Relaxed point defects in InZn2Al3Se8 (P-4)

Each is one defect in a periodic cell, named by the atoms that it adds and removes. Nearby atoms may have rearranged, and its site needn't be the most stable one. Unless it was free, the lattice is the bulk crystal's, which may come from another functional.

One Se vacancy (Al12In4Se31Zn8, charge +2), loosely relaxed in r2SCAN+rVV10:
55
Lattice="-11.2351 0 0 0 -11.2351 0 -5.6176 -5.6176 10.9158" pbc="T T T"
In -11.162 -5.581 0.003
In -5.578 -5.58 0.008
Zn -2.849 -2.852 0.03
In -5.578 -0.054 0.026
Zn -8.338 -2.871 0.073
Se -1.487 -7.059 1.46
Se -7.13 -7.036 1.541
Se -4.101 -9.86 1.582
Se -9.697 -4.218 1.598
Se -4.102 -4.218 1.603
Se -7.118 -1.4 1.575
Se -1.517 -1.39 1.589
Al -5.622 -8.457 2.787
Al -11.204 -2.804 2.805
Al -5.61 -2.795 2.811
Al -11.6 -8.071 3.216
Se -9.765 -12.565 4.022
Se -7.138 -9.862 4.007
Se -9.724 -6.991 4.038
Se -4.173 -7.016 4.048
Se -12.707 -4.215 4.03
Se -7.088 -4.219 4.045
Se -4.14 -12.606 4.055
Se -12.754 -9.873 4.105
Al -8.417 -14.005 5.433
Zn -5.649 -11.239 5.429
Zn -5.622 -5.602 5.445
Al -2.811 -14.035 5.462
Zn -11.194 -11.247 5.508
Al -8.413 -8.47 5.492
Al -2.9 -8.434 5.516
Zn -11.239 -5.568 5.461
Se -12.622 -7.09 6.841
Se -9.862 -4.107 6.84
Se -12.633 -12.685 6.877
Se -7.004 -12.694 6.879
Se -9.84 -9.772 6.911
Se -4.304 -9.782 6.899
Se -7.015 -7.061 6.865
Se -4.231 -4.151 6.871
Al -14.063 -11.22 8.119
Al -14.014 -5.59 8.084
Al -8.474 -5.598 8.08
Al -8.408 -11.24 8.167
Se -12.512 -15.41 9.293
Se -7.023 -15.334 9.324
Se -15.452 -12.773 9.349
Se -9.823 -12.748 9.387
Se -12.633 -9.737 9.359
Se -7.014 -9.72 9.408
Se -15.286 -7.177 9.367
Se -9.802 -7.139 9.363
Zn -13.615 -13.738 10.538
In -5.936 -6.047 10.52
Zn -8.488 -14.121 10.908

One Se vacancy (Al12In4Se31Zn8, charge -2), loosely relaxed in r2SCAN+rVV10:
55
Lattice="-11.2351 0 0 0 -11.2351 0 -5.6176 -5.6176 10.9158" pbc="T T T"
Zn -2.84 -2.761 0.01
In -10.612 -11.114 0.516
Zn -9.124 -8.43 0.577
Se -4.113 -9.837 1.528
Se -7.109 -7.081 1.549
Se -1.531 -6.952 1.504
Se -9.757 -4.244 1.5
Se -4.152 -4.231 1.512
Se -7.137 -1.459 1.497
Se -1.49 -1.46 1.513
Al -10.871 -8.216 2.398
Al -11.293 -2.853 2.725
Al -5.639 -2.832 2.745
Al -5.598 -8.43 2.756
Se -12.437 -9.672 3.829
Se -9.787 -12.684 4.012
Se -4.166 -12.659 4.02
Se -7.113 -9.822 4.017
Se -4.135 -7.018 4.029
Se -9.704 -6.899 4.122
Se -12.681 -4.277 4.076
Se -7.087 -4.225 4.057
Zn -11.251 -11.204 5.322
Al -13.881 -8.41 5.327
Zn -5.631 -11.244 5.401
Al -2.808 -2.845 5.436
Al -8.425 -8.387 5.465
Zn -11.203 -5.606 5.528
Zn -5.614 -5.641 5.452
Al -8.441 -2.818 5.472
Se -4.098 -9.798 6.696
Se -12.62 -12.679 6.792
Se -9.856 -9.795 6.814
Se -7.015 -12.684 6.853
Se -12.624 -7.053 6.89
Se -7.004 -7.07 6.89
Se -9.804 -4.161 6.944
Se -4.221 -4.185 6.851
Al -14.045 -11.259 8.112
Al -8.465 -11.248 8.119
Al -14.138 -5.691 8.223
Al -8.337 -5.576 8.257
Se -15.47 -12.716 9.344
Se -7.115 -9.68 9.297
Se -15.553 -7.23 9.314
Se -9.803 -12.79 9.367
Se -12.637 -9.775 9.352
Se -9.874 -7.06 9.377
Se -6.886 -15.485 9.53
Se -13.069 -15.314 9.668
In -5.684 -11.188 10.813
Zn -14.108 -8.439 10.825
In -11.327 -16.763 10.884
Zn -8.308 -14.102 10.875
In -11.262 -11.315 10.896

One Se vacancy (Al12In4Se31Zn8, charge +1, atomic moments summing to 0.5 μB), relaxed in r2SCAN+rVV10:
55
Lattice="-11.2351 0 0 0 -11.2351 0 -5.6176 -5.6176 10.9158" pbc="T T T"
In -5.603 -5.546 0.005
Zn -2.755 -2.776 0.008
In -5.575 -0.069 0.003
In -11.11 -10.995 0.225
Se -1.508 -7.068 1.459
Se -7.144 -7.044 1.523
Se -7.129 -1.415 1.54
Se -4.112 -9.858 1.551
Se -9.706 -4.221 1.579
Se -4.088 -4.178 1.558
Se -1.464 -1.38 1.561
Al -5.63 -8.467 2.761
Al -11.234 -2.808 2.781
Al -5.615 -2.796 2.786
Al -11.495 -8.277 3.008
Se -9.764 -12.617 4.035
Se -7.139 -9.868 3.994
Se -9.775 -7.055 4.014
Se -4.174 -7.03 4.017
Se -12.698 -4.24 4.04
Se -7.082 -4.233 4.025
Se -4.162 -12.616 4.062
Se -12.759 -9.913 4.082
Zn -5.664 -11.24 5.437
Zn -5.626 -5.626 5.431
Al -8.412 -2.813 5.446
Al -2.819 -2.824 5.449
Zn -11.202 -11.275 5.486
Al -8.421 -8.471 5.472
Al -2.877 -8.436 5.479
Zn -11.251 -5.614 5.471
Se -6.999 -7.1 6.845
Se -9.805 -4.195 6.849
Se -12.649 -12.698 6.867
Se -7.013 -12.703 6.876
Se -9.85 -9.789 6.885
Se -4.291 -9.765 6.885
Se -12.655 -7.106 6.858
Se -4.237 -4.176 6.854
Al -14.067 -11.219 8.11
Al -14.079 -5.646 8.129
Al -8.426 -11.252 8.159
Al -8.385 -5.642 8.16
Se -12.535 -15.438 9.277
Se -15.453 -12.776 9.337
Se -7.014 -15.347 9.389
Se -9.872 -12.729 9.373
Se -12.686 -9.714 9.366
Se -7.015 -9.746 9.382
Se -9.799 -7.166 9.354
Se -15.487 -7.011 9.488
Zn -13.652 -13.79 10.549
Zn -8.499 -14.111 10.856
In -16.795 -11.21 10.914
Zn -14.076 -8.416 10.914

One Se vacancy (Al12In4Se31Zn8, charge -1, atomic moments summing to 0.6 μB), relaxed in r2SCAN+rVV10:
55
Lattice="-11.2351 0 0 0 -11.2351 0 -5.6176 -5.6176 10.9158" pbc="T T T"
In -5.668 -5.673 0.001
Zn -2.811 -2.742 0.007
In -10.902 -10.96 0.29
Zn -9.003 -8.573 0.49
Se -4.11 -9.829 1.535
Se -1.454 -7.041 1.51
Se -9.742 -4.232 1.522
Se -4.13 -4.214 1.51
Se -7.122 -1.438 1.519
Se -1.441 -1.39 1.507
Se -7.153 -7.095 1.552
Al -10.902 -8.385 2.45
Al -11.248 -2.817 2.738
Al -5.615 -8.436 2.764
Al -5.617 -2.819 2.759
Se -12.477 -9.745 3.88
Se -9.767 -12.646 4.022
Se -4.149 -12.641 4.028
Se -7.108 -9.847 4.02
Se -4.13 -7.028 4.021
Se -12.683 -4.247 4.035
Se -7.072 -4.226 4.05
Se -9.713 -6.973 4.06
Zn -11.241 -11.23 5.388
Zn -5.621 -11.239 5.422
Al -13.912 -8.429 5.354
Zn -5.6 -5.644 5.44
Al -2.798 -2.833 5.438
Al -8.419 -8.413 5.46
Zn -11.218 -5.632 5.455
Al -8.425 -2.812 5.461
Se -12.617 -12.704 6.835
Se -9.85 -9.787 6.84
Se -4.118 -9.795 6.762
Se -4.216 -4.179 6.847
Se -7.016 -12.678 6.861
Se -6.998 -7.078 6.875
Se -12.631 -7.049 6.881
Se -9.829 -4.176 6.883
Al -14.043 -11.279 8.147
Al -8.455 -11.237 8.14
Al -14.105 -5.649 8.208
Al -8.385 -5.605 8.189
Se -7.08 -9.679 9.322
Se -6.976 -15.394 9.422
Se -15.458 -12.751 9.408
Se -9.833 -12.762 9.372
Se -12.662 -9.752 9.368
Se -15.542 -7.117 9.411
Se -9.865 -7.082 9.372
Se -12.982 -15.304 9.64
In -5.663 -11.185 10.844
In -11.292 -16.787 10.893
Zn -8.379 -14.067 10.884
Zn -14.093 -8.422 10.874

One Zn vacancy (Al12In4Se32Zn7, charge -2), relaxed in r2SCAN+rVV10:
55
Lattice="-11.2351 0 0 0 -11.2351 0 -5.6176 -5.6176 10.9158" pbc="T T T"
In -11.239 -11.229 0.034
Zn -2.811 -8.398 0.01
Zn -8.434 -2.833 0.013
Se -7.092 -7.049 1.514
Se -4.132 -4.204 1.52
Se -7.12 -1.414 1.543
Se -9.748 -9.8 1.57
Se -4.098 -9.83 1.55
Se -1.486 -7.029 1.551
Se -9.735 -4.221 1.557
Se -1.479 -1.452 1.556
Al -5.598 -8.426 2.789
Al -5.622 -2.815 2.789
Al -11.286 -8.451 2.872
Al -11.173 -2.792 2.866
Se -4.159 -12.646 4.047
Se -7.075 -9.824 4.04
Se -12.714 -4.232 4.05
Se -7.079 -4.237 4.043
Se -9.828 -12.603 4.126
Se -12.643 -9.875 4.124
Se -9.753 -7 4.05
Se -4.154 -7 4.054
Al -8.464 -14.004 5.396
Zn -5.621 -11.24 5.444
Al -14.004 -8.476 5.4
Zn -11.239 -5.625 5.447
Zn -5.62 -5.619 5.448
Al -14.003 -14.011 5.511
Al -8.46 -8.46 5.509
Se -12.617 -12.643 6.791
Se -9.854 -9.824 6.783
Se -7.01 -12.705 6.853
Se -4.231 -9.772 6.852
Se -12.649 -7.072 6.865
Se -7 -7.069 6.865
Se -9.825 -4.174 6.856
Se -4.231 -4.173 6.858
Al -14.033 -11.298 8.058
Al -8.446 -11.177 8.053
Al -14.045 -5.611 8.134
Al -8.425 -5.626 8.132
Se -9.796 -12.726 9.348
Se -12.69 -9.742 9.348
Se -7.042 -15.355 9.389
Se -12.645 -15.332 9.365
Se -15.459 -12.739 9.37
Se -7.019 -9.731 9.358
Se -15.436 -7.108 9.394
Se -9.826 -7.133 9.37
In -11.234 -16.845 10.908
Zn -14.074 -14.051 10.91
In -11.238 -11.231 10.857
In -5.621 -11.229 10.912
Zn -8.401 -8.433 10.905

One Zn vacancy (Al12In4Se32Zn7, charge -1, atomic moments summing to 0.6 μB), relaxed in r2SCAN+rVV10:
55
Lattice="-11.2351 0 0 0 -11.2351 0 -5.6176 -5.6176 10.9158" pbc="T T T"
In -11.236 -11.227 0.023
Zn -8.453 -8.421 0.004
Zn -8.439 -2.838 0
Zn -2.786 -2.815 0.003
Se -4.099 -9.836 1.545
Se -7.102 -7.036 1.523
Se -1.489 -7.04 1.547
Se -4.126 -4.21 1.53
Se -7.134 -1.427 1.549
Se -9.741 -9.81 1.566
Se -9.743 -4.205 1.565
Se -1.487 -1.427 1.561
Al -5.603 -8.426 2.774
Al -5.617 -2.82 2.788
Al -11.265 -8.445 2.855
Al -11.209 -2.789 2.859
Se -4.159 -12.641 4.044
Se -7.077 -9.828 4.035
Se -9.756 -6.989 4.048
Se -4.153 -7.002 4.039
Se -7.081 -4.242 4.044
Se -9.807 -12.6 4.145
Se -12.716 -4.234 4.053
Se -12.621 -9.867 4.158
Zn -5.617 -11.235 5.44
Al -2.786 -8.453 5.415
Al -8.432 -2.799 5.436
Al -14.027 -14.027 5.497
Al -8.441 -8.439 5.483
Zn -11.239 -5.621 5.454
Zn -5.615 -5.628 5.451
Se -9.861 -9.849 6.743
Se -12.606 -12.649 6.77
Se -6.992 -12.705 6.861
Se -4.234 -9.766 6.852
Se -12.644 -7.07 6.867
Se -7.005 -7.075 6.87
Se -9.834 -4.169 6.87
Se -4.238 -4.17 6.865
Al -14.018 -11.264 8.056
Al -8.441 -11.205 8.065
Al -14.052 -5.618 8.138
Al -8.429 -5.629 8.14
Se -9.812 -12.729 9.345
Se -12.664 -9.729 9.346
Se -7.042 -15.355 9.383
Se -12.658 -15.336 9.37
Se -15.428 -12.721 9.364
Se -7.034 -9.729 9.354
Se -9.833 -7.154 9.363
Se -15.445 -7.118 9.387
Zn -8.432 -14.02 10.914
In -11.237 -11.231 10.869
In -5.623 -11.227 10.909
In -11.244 -5.619 10.907

One Al vacancy (Al11In4Se32Zn8, charge -3), relaxed in r2SCAN+rVV10:
55
Lattice="-11.2351 0 0 0 -11.2351 0 -5.6176 -5.6176 10.9158" pbc="T T T"
In -5.58 -11.23 0.005
Zn -2.812 -8.431 0.018
In -0.052 -5.617 0.002
Zn -8.436 -2.815 0.013
Zn -8.423 -8.422 0.063
Se -1.528 -7.04 1.549
Se -9.742 -4.22 1.543
Se -4.127 -4.197 1.511
Se -7.105 -1.423 1.536
Se -1.483 -1.44 1.503
Se -9.764 -9.808 1.57
Se -4.077 -9.838 1.552
Se -7.067 -7.054 1.569
Al -11.231 -2.816 2.789
Al -5.613 -2.815 2.791
Al -5.633 -8.533 2.872
Al -11.203 -8.333 2.877
Se -7.123 -9.813 4.042
Se -9.795 -12.632 4.053
Se -4.156 -12.641 4.059
Se -12.7 -9.84 4.058
Se -9.731 -7.042 4.056
Se -4.152 -7.015 4.06
Se -12.7 -4.217 4.053
Se -7.061 -4.228 4.05
Zn -5.72 -11.168 5.341
Zn -11.139 -5.689 5.344
Zn -11.18 -11.164 5.549
Al -14.043 -8.43 5.463
Zn -5.681 -5.711 5.547
Al -8.427 -2.814 5.45
Al -2.812 -2.816 5.455
Se -7.022 -12.69 6.844
Se -9.836 -4.166 6.849
Se -12.649 -12.705 6.86
Se -9.85 -9.764 6.872
Se -4.227 -9.804 6.851
Se -12.625 -7.056 6.855
Se -7.01 -7.099 6.882
Se -4.211 -4.167 6.855
Al -8.539 -11.222 8.045
Al -8.318 -5.634 8.049
Al -14.053 -11.24 8.127
Al -14.042 -5.626 8.129
Se -7.061 -9.768 9.335
Se -9.801 -7.078 9.345
Se -12.669 -15.357 9.4
Se -7.035 -15.298 9.376
Se -9.821 -12.786 9.381
Se -15.432 -12.732 9.406
Se -12.668 -9.737 9.381
Se -15.438 -7.119 9.385
In -5.62 -16.805 10.894
In -11.237 -11.274 10.89
Zn -8.432 -8.431 10.855

One Al vacancy (Al11In4Se32Zn8, charge -2, atomic moments summing to 0.6 μB), relaxed in r2SCAN+rVV10:
55
Lattice="-11.2351 0 0 0 -11.2351 0 -5.6176 -5.6176 10.9158" pbc="T T T"
Zn -2.816 -8.426 0.017
Zn -8.426 -2.807 0.012
Zn -8.426 -8.424 0.051
Se -1.508 -7.039 1.549
Se -9.741 -4.223 1.542
Se -4.125 -4.196 1.519
Se -7.099 -1.404 1.543
Se -1.486 -1.437 1.505
Se -9.759 -9.809 1.57
Se -4.108 -9.824 1.556
Se -7.092 -7.053 1.58
Al -11.233 -2.814 2.783
Al -5.611 -2.814 2.793
Al -5.64 -8.499 2.884
Al -11.214 -8.364 2.874
Se -9.787 -12.627 4.041
Se -4.139 -12.638 4.049
Se -12.706 -4.222 4.042
Se -7.07 -4.229 4.043
Se -12.719 -9.853 4.052
Se -7.115 -9.833 4.095
Se -9.743 -7.091 4.136
Se -4.151 -7.006 4.063
Zn -5.666 -11.206 5.37
Zn -11.174 -5.664 5.358
Al -8.429 -2.813 5.444
Zn -11.209 -11.199 5.519
Al -2.811 -8.429 5.463
Zn -5.662 -5.672 5.536
Al -14.04 -2.816 5.458
Se -7.018 -12.697 6.846
Se -9.83 -9.768 6.805
Se -7.022 -7.094 6.834
Se -9.842 -4.162 6.844
Se -12.642 -12.703 6.869
Se -4.222 -9.8 6.863
Se -12.634 -7.058 6.859
Se -4.209 -4.16 6.864
Al -8.506 -11.22 8.05
Al -8.351 -5.642 8.045
Al -14.043 -11.235 8.141
Al -14.042 -5.621 8.14
Se -7.054 -9.748 9.328
Se -9.813 -7.102 9.335
Se -12.661 -15.346 9.394
Se -7.049 -15.323 9.372
Se -9.821 -12.763 9.375
Se -15.43 -12.731 9.4
Se -12.634 -9.726 9.374
Se -15.442 -7.121 9.385
In -5.622 -16.81 10.899
In -11.24 -11.274 10.911
In -5.664 -11.229 10.901
Zn -8.434 -8.43 10.86
In -11.197 -5.612 10.9

One In vacancy (Al12In3Se32Zn8, charge -3), relaxed in r2SCAN+rVV10:
55
Lattice="-11.2351 0 0 0 -11.2351 0 -5.6176 -5.6176 10.9158" pbc="T T T"
Zn -8.522 -8.56 0.089
Zn -2.721 -2.678 0.089
Se -9.9 -9.912 1.43
Se -1.337 -1.319 1.416
Se -4.107 -9.812 1.54
Se -7.113 -7.051 1.525
Se -1.507 -7.024 1.537
Se -9.72 -4.203 1.536
Se -4.116 -4.192 1.532
Se -7.114 -1.425 1.532
Al -11.163 -8.47 2.677
Al -11.305 -2.755 2.667
Al -5.614 -8.434 2.76
Al -5.615 -2.802 2.761
Se -9.78 -12.656 4.038
Se -4.151 -12.626 4.046
Se -12.693 -9.803 4.043
Se -7.089 -9.836 4.043
Se -12.673 -4.219 4.047
Se -9.794 -7.005 4.052
Se -4.173 -7.017 4.069
Se -7.068 -4.214 4.064
Zn -11.238 -11.238 5.399
Al -8.434 -8.402 5.447
Al -14.034 -2.83 5.444
Zn -5.623 -11.236 5.453
Al -14.021 -8.413 5.475
Zn -11.237 -5.615 5.466
Zn -5.617 -5.613 5.503
Al -8.454 -2.818 5.469
Se -12.643 -12.669 6.849
Se -9.826 -9.807 6.845
Se -7.015 -12.706 6.87
Se -4.22 -9.776 6.868
Se -7.038 -7.071 6.872
Se -12.641 -7.048 6.882
Se -9.823 -4.192 6.88
Se -4.188 -4.163 6.872
Al -14.049 -11.227 8.167
Al -8.419 -11.248 8.163
Al -14.102 -5.677 8.26
Al -8.361 -5.56 8.263
Se -12.643 -15.321 9.372
Se -9.799 -12.755 9.395
Se -15.427 -12.741 9.38
Se -12.674 -9.711 9.393
Se -7.05 -9.725 9.372
Se -9.832 -7.139 9.376
Se -6.907 -15.533 9.508
Se -15.565 -6.936 9.494
Zn -8.273 -14.149 10.829
Zn -14.198 -8.311 10.825
In -11.233 -16.843 10.902
In -11.236 -11.231 10.899
In -5.617 -11.226 10.909

One In vacancy (Al12In3Se32Zn8, charge -2, atomic moments summing to 0.6 μB), relaxed in r2SCAN+rVV10:
55
Lattice="-11.2351 0 0 0 -11.2351 0 -5.6176 -5.6176 10.9158" pbc="T T T"
Zn -8.496 -8.518 0.077
Zn -2.752 -2.716 0.056
Se -9.877 -9.91 1.404
Se -1.329 -1.323 1.36
Se -4.113 -9.811 1.541
Se -7.114 -7.037 1.534
Se -1.512 -7.022 1.539
Se -9.716 -4.216 1.541
Se -4.106 -4.192 1.54
Se -7.11 -1.416 1.54
Al -11.189 -8.479 2.669
Al -11.271 -2.756 2.67
Al -5.616 -8.43 2.766
Al -5.607 -2.797 2.766
Se -9.777 -12.64 4.035
Se -4.13 -12.614 4.037
Se -12.7 -9.818 4.036
Se -7.092 -9.838 4.043
Se -9.812 -7.028 4.048
Se -12.676 -4.194 4.037
Se -4.168 -7.011 4.061
Se -7.067 -4.21 4.053
Zn -11.239 -11.234 5.409
Zn -5.619 -11.229 5.452
Al -14.028 -8.415 5.464
Al -8.436 -8.406 5.45
Zn -11.245 -5.608 5.463
Zn -5.624 -5.616 5.485
Al -14.038 -2.822 5.456
Al -8.447 -2.813 5.46
Se -9.829 -9.802 6.849
Se -12.637 -12.671 6.856
Se -7.009 -12.709 6.871
Se -4.222 -9.762 6.878
Se -7.033 -7.071 6.872
Se -12.668 -7.037 6.887
Se -9.81 -4.189 6.878
Se -4.212 -4.161 6.873
Al -14.049 -11.23 8.163
Al -8.42 -11.245 8.156
Al -14.107 -5.64 8.263
Al -8.376 -5.585 8.255
Se -12.642 -15.315 9.376
Se -9.801 -12.756 9.387
Se -15.434 -12.741 9.379
Se -12.661 -9.715 9.383
Se -7.042 -9.724 9.368
Se -9.853 -7.149 9.367
Se -15.549 -6.964 9.542
Se -6.927 -15.579 9.577
Zn -8.303 -14.121 10.842
In -11.232 -16.842 10.903
In -11.227 -11.232 10.906
In -5.62 -11.231 10.91
Zn -14.138 -8.358 10.858

One interstitial Se atom (Al12In4Se33Zn8, charge -2), loosely relaxed in r2SCAN+rVV10:
57
Lattice="-11.2351 0 0 0 -11.2351 0 -5.6176 -5.6176 10.9158" pbc="T T T"
Zn -8.392 -2.792 0.019
In -11.202 -11.168 0.106
Se -6.483 -8.812 0.134
Zn -2.82 -8.521 0.126
In -11.248 -5.593 0.056
In -5.78 -5.754 0.189
Zn -8.636 -7.915 0.489
Se -7 -1.331 1.392
Se -4.09 -4.188 1.502
Se -1.502 -7.002 1.606
Se -9.739 -4.155 1.584
Se -1.455 -1.462 1.587
Se -3.858 -10.065 1.666
Se -9.772 -9.715 1.687
Se -7.375 -6.517 2.11
Al -5.778 -8.537 2.422
Al -5.519 -2.695 2.68
Al -11.292 -8.377 2.943
Al -11.213 -2.819 2.885
Se -4.263 -7.184 3.834
Se -12.688 -10.009 3.99
Se -7.134 -9.864 3.988
Se -6.998 -4.005 4.009
Se -9.748 -12.58 4.078
Se -4.113 -12.596 4.087
Se -12.672 -4.236 4.172
Se -9.962 -6.962 4.327
Al -2.999 -8.663 5.234
Zn -5.621 -5.673 5.206
Zn -5.683 -11.231 5.403
Al -8.425 -8.425 5.43
Al -8.284 -13.908 5.465
Zn -11.225 -11.229 5.523
Al -2.846 -2.84 5.518
Zn -11.519 -5.475 6.016
Se -12.862 -7.488 6.693
Se -6.905 -7.091 6.762
Se -4.331 -4.283 6.759
Se -9.54 -4.108 6.825
Se -12.659 -12.682 6.913
Se -6.93 -12.638 6.946
Se -4.312 -9.853 6.858
Se -9.786 -9.795 6.904
Al -14.161 -5.891 7.882
Al -8.227 -5.607 8.11
Al -14.078 -11.234 8.175
Al -8.363 -11.196 8.221
Se -12.328 -4.603 8.314
Se -9.646 -7.135 9.282
Se -6.941 -15.304 9.426
Se -15.454 -12.756 9.444
Se -12.646 -9.79 9.432
Se -6.921 -9.674 9.369
Se -9.726 -12.65 9.505
Se -15.484 -7.12 9.464
In -11.099 -5.519 10.688
Zn -8.357 -8.433 10.905

One interstitial Se atom (Al12In4Se33Zn8, charge -1, atomic moments summing to 0.7 μB), relaxed in r2SCAN+rVV10:
57
Lattice="-11.2351 0 0 0 -11.2351 0 -5.6176 -5.6176 10.9158" pbc="T T T"
In -11.219 -11.191 0.012
In -0.043 -5.581 0.043
Zn -8.395 -2.805 0.017
Zn -2.753 -2.827 0.009
Se -6.543 -8.649 0.122
Zn -2.808 -8.491 0.063
In -5.726 -5.713 0.123
Zn -8.722 -7.885 0.504
Se -4.094 -4.2 1.528
Se -7.05 -1.367 1.477
Se -3.885 -10.002 1.641
Se -9.778 -9.773 1.625
Se -1.515 -7.02 1.591
Se -9.744 -4.17 1.577
Se -1.459 -1.423 1.556
Se -7.301 -6.507 2.081
Al -5.714 -8.494 2.497
Al -5.55 -2.749 2.736
Al -11.222 -2.793 2.839
Al -11.312 -8.45 2.862
Se -4.221 -7.135 3.916
Se -12.706 -9.98 4.04
Se -7.096 -9.866 3.974
Se -9.765 -12.591 4.082
Se -4.105 -12.62 4.077
Se -9.866 -7.038 4.142
Se -12.688 -4.22 4.103
Se -7.022 -4.077 4.075
Al -2.902 -8.558 5.326
Zn -5.598 -5.668 5.311
Zn -5.634 -11.227 5.402
Al -8.405 -8.463 5.422
Al -8.368 -13.963 5.489
Zn -11.23 -11.247 5.534
Al -14.058 -2.838 5.514
Zn -11.304 -5.631 5.576
Se -12.721 -7.286 6.733
Se -6.964 -7.093 6.783
Se -4.271 -4.254 6.819
Se -9.72 -4.174 6.822
Se -12.64 -12.715 6.934
Se -6.954 -12.65 6.904
Se -9.795 -9.784 6.888
Se -4.258 -9.821 6.861
Al -14.124 -5.824 8.002
Al -8.344 -5.65 8.117
Al -14.07 -11.248 8.178
Al -8.346 -11.183 8.187
Se -12.358 -4.544 8.719
Se -9.708 -7.18 9.335
Se -7.003 -15.33 9.36
Se -15.486 -12.744 9.434
Se -9.717 -12.645 9.446
Se -12.647 -9.775 9.407
Se -6.934 -9.657 9.363
Se -15.489 -7.174 9.42
In -11.115 -5.591 10.828

One interstitial Se atom (Al12In4Se33Zn8, charge -3, atomic moments summing to 0.6 μB), relaxed in r2SCAN+rVV10:
57
Lattice="-11.2351 0 0 0 -11.2351 0 -5.6176 -5.6176 10.9158" pbc="T T T"
In -11.174 -11.209 0.13
Se -6.471 -8.735 0.1
Zn -2.811 -8.506 0.073
In -11.253 -5.59 0.055
In -5.761 -5.871 0.306
Zn -8.642 -7.89 0.539
Se -7.025 -1.325 1.387
Se -4.063 -4.127 1.511
Se -3.87 -10.022 1.647
Se -1.51 -7 1.598
Se -9.74 -4.141 1.571
Se -1.477 -1.479 1.585
Se -9.772 -9.702 1.701
Se -7.513 -6.621 2.293
Al -5.822 -8.499 2.418
Al -5.499 -2.66 2.661
Al -11.299 -8.368 2.941
Al -11.227 -2.824 2.877
Se -4.268 -7.183 3.838
Se -12.692 -10.006 3.99
Se -7.112 -9.879 3.996
Se -6.986 -3.977 3.983
Se -9.762 -12.587 4.081
Se -4.079 -12.578 4.07
Se -12.661 -4.241 4.189
Se -10.04 -6.966 4.396
Al -3.003 -8.661 5.237
Zn -5.636 -5.661 5.183
Zn -5.641 -11.234 5.39
Al -8.426 -8.419 5.399
Al -2.842 -14.068 5.508
Al -8.281 -13.907 5.459
Zn -11.225 -11.219 5.53
Zn -11.529 -5.472 6.051
Se -12.869 -7.493 6.701
Se -6.919 -7.08 6.738
Se -4.331 -4.283 6.739
Se -9.543 -4.097 6.83
Se -12.664 -12.676 6.913
Se -6.879 -12.653 6.907
Se -4.303 -9.853 6.866
Se -9.756 -9.805 6.89
Al -14.178 -5.906 7.868
Al -8.231 -5.603 8.108
Al -14.063 -11.221 8.2
Al -8.318 -11.225 8.183
Se -12.363 -4.6 8.33
Se -9.666 -7.116 9.269
Se -6.917 -15.343 9.429
Se -9.656 -12.668 9.415
Se -6.917 -9.672 9.355
Se -15.484 -7.147 9.433
Se -15.445 -12.754 9.459
Se -12.615 -9.837 9.467
In -11.12 -16.726 10.696
Zn -13.987 -8.427 10.893
Zn -8.37 -8.426 10.878

One interstitial Zn atom (Al12In4Se32Zn9, charge +2), loosely relaxed in r2SCAN+rVV10:
57
Lattice="-11.2351 0 0 0 -11.2351 0 -5.6176 -5.6176 10.9158" pbc="T T T"
Zn -2.804 -8.418 0.007
Zn -2.825 -2.818 0.011
Se -9.82 -9.75 1.429
Se -7.031 -1.484 1.428
Se -4.089 -9.849 1.562
Se -7.129 -7.025 1.553
Se -1.508 -7.018 1.55
Se -9.718 -4.218 1.559
Se -4.106 -4.222 1.562
Se -1.521 -1.394 1.557
Al -5.568 -8.389 2.718
Al -11.275 -2.845 2.721
Zn -8.424 -11.234 2.774
Al -11.289 -8.388 2.842
Al -5.562 -2.845 2.846
Se -4.125 -12.609 4.044
Se -12.735 -9.852 4.039
Se -9.766 -6.999 4.039
Se -4.16 -7.003 4.05
Se -12.702 -4.224 4.042
Se -7.094 -4.228 4.038
Se -7.004 -9.793 4.146
Se -9.848 -12.667 4.15
Al -14.031 -14.046 5.467
Zn -5.537 -11.308 5.531
Zn -11.323 -11.153 5.534
Al -8.49 -8.377 5.522
Al -2.826 -8.421 5.47
Zn -11.247 -5.614 5.451
Zn -5.619 -5.622 5.454
Al -8.366 -2.856 5.526
Se -12.625 -12.7 6.892
Se -7.002 -12.692 6.9
Se -9.849 -9.779 6.897
Se -4.229 -9.772 6.891
Se -12.623 -7.081 6.861
Se -7.006 -7.077 6.876
Se -9.852 -4.162 6.871
Se -4.233 -4.154 6.856
Al -14.047 -5.616 8.11
Al -8.431 -5.62 8.141
Al -14.045 -11.235 8.157
Al -8.427 -11.235 8.184
Se -12.648 -15.324 9.324
Se -7.039 -15.322 9.348
Se -15.446 -7.137 9.333
Se -9.836 -12.751 9.384
Se -15.463 -12.745 9.361
Se -12.633 -9.716 9.356
Se -7.029 -9.708 9.381
Se -9.829 -7.144 9.356
In -11.163 -16.764 10.818
Zn -13.972 -13.969 10.84
Zn -14.123 -8.502 10.843
In -5.698 -5.69 10.815
In -11.233 -11.22 10.909
In -5.625 -11.234 10.906
